Relaxed structures: RaPo3

In RaPo3, one Po atom in 24 (6-fold site) was replaced by As, Sb or Bi. All runs used one cell of 32 atoms, in which the atoms and the lattice relaxed.

RaPo3 (P4/mbm), relaxed in r2SCAN:
{"group": "P4/mbm", "cell": {"a": 8.464, "c": 4.507}, "sites": [["Po", "2d", 0, 0.5, 0], ["Po", "4h", 0.1915, 0.3085, 0.5], ["Ra", "2a", 0, 0, 0]]}

As substituting for Po (6-fold site) in RaPo3 (P4/mbm), 1 in 24, spin-polarized, relaxed in r2SCAN:
{"group": "Imm2", "cell": {"a": 11.897, "b": 17.944, "c": 12.007}, "sites": [["As", "2a", 0, 0, 0.6788], ["Po", "2a", 0, 0, 0.3096], ["Po", "2b", 0, 0.5, 0.313], ["Po", "2b", 0, 0.5, 0.692], ["Po", "4c", 0.1913, 0, 0.9972], ["Po", "4c", 0.1921, 0.5, 0.0001], ["Po", "4d", 0, 0.1124, 0.5191], ["Po", "4d", 0, 0.1263, 0.9969], ["Po", "4d", 0, 0.2471, 0.6942], ["Po", "4d", 0, 0.2505, 0.3088], ["Po", "4d", 0, 0.3713, 0.4997], ["Po", "4d", 0, 0.3753, 0.9972], ["Po", "8e", 0.1939, 0.2513, 0.9984], ["Ra", "8e", 0.2468, 0.3753, 0.25], ["Ra", "8e", 0.2499, 0.1254, 0.2467]]}

As substituting for Po (6-fold site) in RaPo3 (P4/mbm), 1 in 24, spin-polarized, relaxed in PBEsol:
{"group": "Imm2", "cell": {"a": 11.569, "b": 17.705, "c": 11.68}, "sites": [["As", "2a", 0, 0, 0.6844], ["Po", "2a", 0, 0, 0.3043], ["Po", "2b", 0, 0.5, 0.3068], ["Po", "2b", 0, 0.5, 0.6969], ["Po", "4c", 0.1969, 0, 0.9982], ["Po", "4c", 0.1972, 0.5, 0.9991], ["Po", "4d", 0, 0.1139, 0.5172], ["Po", "4d", 0, 0.1263, 0.9973], ["Po", "4d", 0, 0.2481, 0.6994], ["Po", "4d", 0, 0.2503, 0.3051], ["Po", "4d", 0, 0.3725, 0.5003], ["Po", "4d", 0, 0.3753, 0.9969], ["Po", "8e", 0.1996, 0.2513, 0.9984], ["Ra", "8e", 0.2493, 0.1256, 0.2471], ["Ra", "8e", 0.2498, 0.1236, 0.7496]]}

Sb substituting for Po (6-fold site) in RaPo3 (P4/mbm), 1 in 24, relaxed in r2SCAN:
{"group": "Imm2", "cell": {"a": 11.917, "b": 18.028, "c": 12.003}, "sites": [["Po", "2a", 0, 0, 0.3117], ["Po", "2b", 0, 0.5, 0.3119], ["Po", "2b", 0, 0.5, 0.6902], ["Po", "4c", 0.1912, 0.5, 0.9996], ["Po", "4c", 0.1912, 0, 0.9977], ["Po", "4d", 0, 0.1171, 0.5164], ["Po", "4d", 0, 0.1263, 0.9971], ["Po", "4d", 0, 0.2484, 0.6932], ["Po", "4d", 0, 0.2512, 0.3073], ["Po", "4d", 0, 0.3711, 0.4989], ["Po", "4d", 0, 0.3759, 0.9969], ["Po", "8e", 0.1934, 0.2512, 0.998], ["Ra", "8e", 0.2435, 0.3742, 0.2505], ["Ra", "8e", 0.2492, 0.1252, 0.2468], ["Sb", "2a", 0, 0, 0.6901]]}

Sb substituting for Po (6-fold site) in RaPo3 (P4/mbm), 1 in 24, relaxed in PBEsol:
{"group": "Imm2", "cell": {"a": 11.574, "b": 17.837, "c": 11.654}, "sites": [["Po", "2a", 0, 0, 0.3061], ["Po", "2b", 0, 0.5, 0.305], ["Po", "2b", 0, 0.5, 0.6954], ["Po", "4c", 0.1957, 0, 0.9979], ["Po", "4c", 0.1974, 0.5, 0.0003], ["Po", "4d", 0, 0.1191, 0.5134], ["Po", "4d", 0, 0.1268, 0.9972], ["Po", "4d", 0, 0.2493, 0.6985], ["Po", "4d", 0, 0.2518, 0.3014], ["Po", "4d", 0, 0.3729, 0.4985], ["Po", "4d", 0, 0.3759, 0.9982], ["Po", "8e", 0.1983, 0.2514, 0.9984], ["Ra", "8e", 0.2472, 0.3745, 0.251], ["Ra", "8e", 0.2481, 0.1253, 0.2474], ["Sb", "2a", 0, 0, 0.6955]]}

Bi substituting for Po (6-fold site) in RaPo3 (P4/mbm), 1 in 24, relaxed in r2SCAN:
{"group": "Imm2", "cell": {"a": 11.929, "b": 18.085, "c": 11.984}, "sites": [["Bi", "2a", 0, 0, 0.7023], ["Po", "2a", 0, 0, 0.3144], ["Po", "2b", 0, 0.5, 0.311], ["Po", "2b", 0, 0.5, 0.6889], ["Po", "4c", 0.1907, 0, 0.9958], ["Po", "4c", 0.1914, 0.5, 0.9992], ["Po", "4d", 0, 0.1174, 0.5198], ["Po", "4d", 0, 0.1268, 0.9958], ["Po", "4d", 0, 0.2491, 0.6935], ["Po", "4d", 0, 0.2505, 0.3072], ["Po", "4d", 0, 0.3707, 0.4987], ["Po", "4d", 0, 0.3762, 0.996], ["Po", "8e", 0.1931, 0.2511, 0.9971], ["Ra", "8e", 0.239, 0.373, 0.2495], ["Ra", "8e", 0.2484, 0.1248, 0.2462]]}

Bi substituting for Po (6-fold site) in RaPo3 (P4/mbm), 1 in 24, relaxed in PBEsol:
{"group": "Imm2", "cell": {"a": 11.582, "b": 17.898, "c": 11.634}, "sites": [["Bi", "2a", 0, 0, 0.7068], ["Po", "2a", 0, 0, 0.308], ["Po", "2b", 0, 0.5, 0.3045], ["Po", "2b", 0, 0.5, 0.6943], ["Po", "4c", 0.1955, 0, 0.996], ["Po", "4c", 0.1976, 0.5, 0.0003], ["Po", "4d", 0, 0.1192, 0.5159], ["Po", "4d", 0, 0.1272, 0.996], ["Po", "4d", 0, 0.2497, 0.6984], ["Po", "4d", 0, 0.2509, 0.3014], ["Po", "4d", 0, 0.3726, 0.4982], ["Po", "4d", 0, 0.3763, 0.9972], ["Po", "8e", 0.1979, 0.2514, 0.9977], ["Ra", "8e", 0.243, 0.3732, 0.2503], ["Ra", "8e", 0.2477, 0.1249, 0.2469]]}
